Relaxed structures: Ni13In9 with Pt on 5 of 13 Ni sites

The cell and atoms relaxed within their starting symmetry. The learned potential PET-MAD chose the sites of any additives.

The crystal (In9Ni8Pt5), relaxed in r2SCAN:
{"group": "C2/m", "cell": {"a": 10.804, "b": 8.529, "c": 9.211, "beta": 125.51}, "sites": [["In", "2d", 0, 0.5, 0.5], ["In", "4i", 0.1724, 0, 0.1249], ["In", "4i", 0.1987, 0.5, 0.1622], ["In", "8j", 0.0424, 0.2214, 0.3097], ["Ni", "4g", 0, 0.2601, 0], ["Ni", "4i", 0.0531, 0.5, 0.8266], ["Ni", "8j", 0.1962, 0.2572, 0.6627], ["Pt", "2c", 0, 0, 0.5], ["Pt", "4e", 0.25, 0.25, 0], ["Pt", "4i", 0.2378, 0.5, 0.4872]]}
